Relaxed structures from a DFT study of gaseous MoF5(OH); name: pentafluoro(hydroxo)molybdenum

They can include metastable forms and fragments. An ion may have rearranged or come apart. Learned potentials proposed many of the starting structures.

The neutral form of MoF5(OH) (5 F, 1 H, 1 Mo and 1 O atoms, singlet), relaxed in ωB97X-D3(BJ):
8
pbc="F F F"
Mo 0.124 0.277 -0.075
F -0.63 0.274 -1.742
F 1.162 -1.199 -0.464
F 1.5 1.232 -0.809
F -0.919 1.716 0.323
F 0.947 0.514 1.541
O -1.07 -0.928 0.581
H -1.114 -1.887 0.646

The cation of MoF5(OH) (5 F, 1 H, 1 Mo and 1 O atoms, charge +1, doublet), relaxed in ωB97X-D3(BJ):
8
pbc="F F F"
Mo 0.368 0.426 -0.193
F -0.624 0.085 -1.639
F 1.152 -1.168 -0.449
F 1.643 1.455 -0.819
F -0.826 1.669 0.258
F 0.79 0.275 1.536
O -1.302 -0.881 0.631
H -1.201 -1.861 0.674

The anion of MoF5(OH) (5 F, 1 H, 1 Mo and 1 O atoms, charge -1, doublet), relaxed in ωB97X-D3(BJ):
8
pbc="F F F"
Mo 0.136 0.26 -0.046
F -0.398 0.292 -1.828
F 1.126 -1.348 -0.401
F 1.619 1.372 -0.573
F -0.917 1.793 0.328
F 0.848 0.288 1.673
O -1.324 -0.863 0.471
H -1.088 -1.793 0.375
